Relaxed structures from a DFT study of the reaction O-H* + SiMe3(OMe) → O-SiMe2(OMe)* + CH4 (first ligand exchange) on α-cristobalite SiO2(101) with 4.9 single silanols per nm²

They can include metastable forms and reference structures, such as a clean host or a free molecule. Learned potentials proposed many of the starting structures, and made any amorphous part.

A slab (C3H24O65Si33), relaxed in r2SCAN+rVV10 with the first 40 atoms held:
125
Lattice="12.8567 0 0 -2.0524 12.6918 0 0 0 27.5" pbc="T T F"
H 7.08 2.814 6
H 3.353 5.987 6
H -0.375 9.16 6
H 8.755 12.333 6
H 1.73 0.184 6.474
H 10.859 3.357 6.474
H 7.132 6.53 6.474
H 3.405 9.703 6.474
O 5.86 1.102 7.332
O 2.133 4.275 7.332
O 11.262 7.448 7.332
O 7.535 10.621 7.332
Si 6.589 2.542 7.355
Si 2.862 5.715 7.355
Si -0.866 8.888 7.355
Si 8.264 12.061 7.355
Si 2.254 0.295 7.843
O 9.267 0.518 7.773
Si 11.383 3.467 7.843
O 5.539 3.691 7.773
Si 7.656 6.64 7.843
O 1.812 6.864 7.773
Si 3.929 9.813 7.843
O 10.941 10.037 7.773
O 0 2.816 7.898
O 9.129 5.989 7.898
O 5.402 9.162 7.898
O 1.675 12.335 7.898
Si 5.232 0.017 8.345
O 2.383 1.84 8.29
Si 1.505 3.19 8.345
O 11.512 5.013 8.29
Si 10.634 6.363 8.345
O 7.785 8.186 8.29
Si 6.907 9.536 8.345
O 4.058 11.358 8.29
O 7.806 2.577 8.414
O 4.078 5.75 8.414
O 0.351 8.923 8.414
O 9.481 12.096 8.414
Si 10.775 11.238 8.848
Si 9.108 1.72 8.851
O 10.408 2.678 8.861
Si 5.378 4.891 8.851
O 6.679 5.848 8.863
Si 1.65 8.065 8.852
O 2.952 9.02 8.865
O -0.773 12.187 8.866
O 5.263 0.63 9.84
O 1.535 3.833 9.822
O 10.673 7.013 9.819
O 6.903 10.169 9.831
O 5.191 4.302 10.344
O 1.451 7.488 10.349
O 10.525 10.666 10.337
O 8.946 1.152 10.352
O 0.138 2.119 11.233
O 9.209 5.341 11.204
Si 4.622 0.386 11.298
Si 0.881 3.558 11.264
Si 9.999 6.752 11.254
O 5.474 8.535 11.303
Si 6.266 9.95 11.298
O 1.762 11.671 11.275
O 3.605 1.601 11.626
O -0.164 4.739 11.611
O 8.981 7.952 11.598
O 5.274 11.166 11.663
Si 9.431 1.376 11.882
Si 5.685 4.523 11.872
Si 1.935 7.67 11.883
Si 11.053 10.833 11.854
O -0.335 10.178 11.976
O 10.901 0.756 12.134
O 7.158 3.911 12.109
O 3.406 7.057 12.107
O 9.561 2.947 12.245
O 5.797 6.09 12.228
Si 8.7 4.305 12.349
O 2.028 9.229 12.302
Si 1.179 10.601 12.337
O -1.649 12.387 12.27
O 5.76 0.391 12.442
Si 12.455 1.092 12.374
O 2.047 3.599 12.385
O 11.159 6.749 12.384
Si 4.945 7.453 12.391
O 7.458 9.948 12.392
Si 3.372 2.746 12.747
Si -0.387 5.875 12.744
O 8.37 0.634 12.832
O 4.643 3.739 12.833
O 0.892 6.864 12.829
Si 8.758 9.066 12.756
O 10.043 10.05 12.846
Si 5.078 12.288 12.83
O -0.154 1.779 13.834
O 8.908 5.015 13.806
O 1.274 11.278 13.807
O 5.085 8.044 13.894
H 0.764 1.771 14.141
O 3.01 2.055 14.181
H 9.806 4.967 14.162
O -0.73 5.17 14.173
H 8.668 7.397 14.241
H 5.969 8.292 14.189
O 8.443 8.332 14.173
H -0.388 4.281 14.316
O 5.006 11.671 14.307
H 3.497 1.257 14.411
H 4.251 11.132 14.613
H 0.588 8.38 14.884
H -0.746 9.457 15.304
Si 1.388 10.671 15.331
C 0.289 9.198 15.543
O 2.981 10.25 15.461
H 3.249 8.284 16.069
H -0.002 12.457 16.327
H 3.775 0.171 16.424
C 3.478 9.298 16.4
H 4.559 9.414 16.452
C 0.997 12.049 16.505
H 0.306 8.824 16.57
H 3.058 9.468 17.396
H 1.027 11.7 17.54

A slab (C3H24O65Si33), relaxed in r2SCAN+rVV10 with the first 40 atoms held:
125
Lattice="12.8567 0 0 -2.0524 12.6918 0 0 0 27.5" pbc="T T F"
H 7.08 2.814 6
H 3.353 5.987 6
H -0.375 9.16 6
H 8.755 12.333 6
H 1.73 0.184 6.474
H 10.859 3.357 6.474
H 7.132 6.53 6.474
H 3.405 9.703 6.474
O 5.86 1.102 7.332
O 2.133 4.275 7.332
O 11.262 7.448 7.332
O 7.535 10.621 7.332
Si 6.589 2.542 7.355
Si 2.862 5.715 7.355
Si -0.866 8.888 7.355
Si 8.264 12.061 7.355
Si 2.254 0.294 7.843
O 9.266 0.518 7.774
Si 11.383 3.467 7.843
O 5.539 3.691 7.774
Si 7.656 6.64 7.843
O 1.812 6.864 7.774
Si 3.929 9.813 7.843
O 10.942 10.037 7.774
O 0 2.816 7.898
O 9.129 5.989 7.898
O 5.402 9.162 7.898
O 1.675 12.335 7.898
Si 5.232 0.017 8.345
O 2.383 1.84 8.29
Si 1.505 3.19 8.345
O 11.512 5.013 8.29
Si 10.634 6.363 8.345
O 7.785 8.186 8.29
Si 6.907 9.536 8.345
O 4.058 11.358 8.29
O 7.806 2.577 8.414
O 4.078 5.75 8.414
O 0.351 8.923 8.414
O 9.48 12.096 8.414
Si 10.774 11.237 8.846
Si 9.109 1.72 8.851
O 10.408 2.678 8.863
Si 5.378 4.891 8.852
O 6.679 5.848 8.863
Si 1.648 8.064 8.853
O 2.952 9.019 8.865
O -0.774 12.186 8.867
O 5.257 0.65 9.828
O 1.547 3.824 9.828
O 10.68 7.013 9.818
O 6.901 10.163 9.836
O 5.196 4.305 10.347
O 1.445 7.489 10.35
O 10.512 10.659 10.329
O 8.953 1.148 10.353
O 0.164 2.105 11.239
O 9.234 5.325 11.2
Si 4.631 0.393 11.29
Si 0.909 3.543 11.277
Si 10.018 6.74 11.257
O 5.514 8.523 11.341
Si 6.3 9.938 11.318
O 1.825 11.651 11.273
O 3.593 1.579 11.645
O -0.136 4.723 11.632
O 8.995 7.931 11.613
O 5.311 11.148 11.713
Si 11.083 10.812 11.832
Si 9.461 1.366 11.876
Si 5.702 4.51 11.873
Si 1.951 7.657 11.879
O -0.301 10.159 11.894
O 10.93 0.74 12.12
O 7.179 3.897 12.092
O 3.423 7.034 12.065
O 9.587 2.935 12.244
Si 8.72 4.291 12.341
O 5.812 6.072 12.252
O 2.06 9.214 12.305
Si 1.2 10.578 12.31
O -1.617 12.363 12.255
O 5.805 0.45 12.396
Si 12.485 1.067 12.369
O 2.064 3.571 12.41
O 11.18 6.735 12.383
Si 4.95 7.433 12.403
O 7.508 9.95 12.396
O 8.412 0.621 12.841
Si 3.395 2.723 12.778
O 4.672 3.712 12.834
Si -0.363 5.87 12.752
O 0.914 6.858 12.836
Si 8.798 9.054 12.765
O 10.096 10.022 12.841
Si 5.086 12.315 12.817
O -0.127 1.729 13.841
O 8.92 4.994 13.803
O 1.209 11.254 13.769
O 5.024 8.009 13.915
H 0.795 1.737 14.136
O 3.069 2.055 14.224
H 9.817 4.948 14.159
O -0.716 5.179 14.187
H 5.879 8.305 14.247
O 8.491 8.337 14.19
H 8.691 7.397 14.256
O 4.858 11.695 14.291
H -0.321 4.32 14.366
H 3.658 1.36 14.565
H 4.077 12.037 14.756
H 3.276 9.6 15.329
Si 1.465 11.262 15.371
O 2.459 12.608 15.534
H 1.731 8.86 15.747
C 2.359 9.74 15.907
H -0.593 12.497 15.913
H -0.834 10.757 16.048
C -0.13 11.567 16.253
H 5.611 1.187 16.705
C 4.829 0.439 16.829
H 2.62 9.764 16.967
H 3.952 0.909 17.278
H -0.003 11.625 17.336
H 3.146 12.342 17.49

A slab (C3H24O65Si33), relaxed in r2SCAN+rVV10 with the first 40 atoms held:
125
Lattice="12.8567 0 0 -2.0524 12.6918 0 0 0 27.5" pbc="T T F"
H 7.08 2.814 6
H 3.353 5.987 6
H -0.375 9.16 6
H 8.755 12.333 6
H 1.73 0.184 6.474
H 10.859 3.357 6.474
H 7.132 6.53 6.474
H 3.405 9.703 6.474
O 5.86 1.102 7.332
O 2.133 4.275 7.332
O 11.262 7.448 7.332
O 7.535 10.621 7.332
Si 6.589 2.542 7.355
Si 2.862 5.715 7.355
Si -0.866 8.888 7.355
Si 8.264 12.061 7.355
Si 2.254 0.294 7.843
O 9.266 0.518 7.774
Si 11.383 3.467 7.843
O 5.539 3.691 7.774
Si 7.656 6.64 7.843
O 1.812 6.864 7.774
Si 3.929 9.813 7.843
O 10.942 10.037 7.774
O 0 2.816 7.898
O 9.129 5.989 7.898
O 5.402 9.162 7.898
O 1.675 12.335 7.898
Si 5.232 0.017 8.345
O 2.383 1.84 8.29
Si 1.505 3.19 8.345
O 11.512 5.013 8.29
Si 10.634 6.363 8.345
O 7.785 8.186 8.29
Si 6.907 9.536 8.345
O 4.058 11.358 8.29
O 7.806 2.577 8.414
O 4.078 5.75 8.414
O 0.351 8.923 8.414
O 9.48 12.096 8.414
Si 9.108 1.722 8.847
Si 1.644 8.065 8.848
Si 10.779 11.239 8.85
O 10.409 2.678 8.863
Si 5.376 4.892 8.857
O 6.68 5.847 8.864
O 2.953 9.013 8.868
O -0.773 12.192 8.864
O 5.28 0.631 9.836
O 1.557 3.837 9.82
O 10.665 7.009 9.821
O 6.907 10.139 9.848
O 8.941 1.147 10.346
O 1.377 7.493 10.334
O 10.573 10.673 10.346
O 5.187 4.322 10.358
O 0.153 2.116 11.201
O 9.218 5.341 11.226
Si 4.646 0.35 11.288
Si 0.909 3.546 11.261
Si 10.017 6.749 11.271
O 5.496 8.493 11.341
Si 6.307 9.895 11.328
O 1.833 11.612 11.264
O 3.602 1.536 11.625
O -0.136 4.72 11.618
O 9.011 7.951 11.64
O 5.309 11.112 11.71
Si 1.928 7.624 11.845
Si 9.457 1.377 11.862
Si 5.68 4.496 11.894
O 3.397 6.972 11.922
Si -1.747 10.853 11.863
O -0.277 10.207 12.013
O 10.924 0.749 12.096
O 7.162 3.889 12.092
O 9.576 2.943 12.234
Si 12.474 1.099 12.349
O 5.777 6.05 12.324
O 2.081 9.171 12.306
O -1.602 12.412 12.269
O 5.805 0.39 12.416
O 2.071 3.553 12.387
Si 8.699 4.294 12.354
O 11.193 6.729 12.381
Si 4.891 7.399 12.378
O 7.494 9.908 12.423
Si 1.255 10.564 12.362
O 8.41 0.624 12.828
Si 3.382 2.678 12.752
O 4.656 3.668 12.839
Si -0.363 5.851 12.755
O 0.922 6.834 12.84
Si 8.83 9.074 12.799
O 10.083 10.094 12.844
Si 5.114 12.292 12.801
O -0.173 1.813 13.805
O 8.861 4.968 13.827
O 1.42 11.231 13.837
O 4.943 7.952 13.896
H 0.729 1.776 14.151
O 3.037 1.952 14.174
H 9.763 5.046 14.164
O -0.699 5.134 14.178
H 4.355 8.681 14.153
H 3.339 1.04 14.264
H -0.435 4.211 14.268
H 8.354 7.501 14.305
O 8.712 8.393 14.262
O 4.97 11.69 14.278
H 2.088 10.781 14.392
O 3.405 9.896 15.232
H 2.033 8.429 15.632
H 6.453 9.417 15.689
Si 4.583 11.005 15.69
C 2.816 8.972 16.159
H 4.999 0.031 16.347
C 6.037 10.128 16.406
H 3.566 8.261 16.512
H 6.822 10.845 16.655
C 3.815 12.255 16.816
H 2.377 9.5 17.008
H 6.583 0.355 17.05
H 5.784 9.587 17.321
H 3.493 11.815 17.762
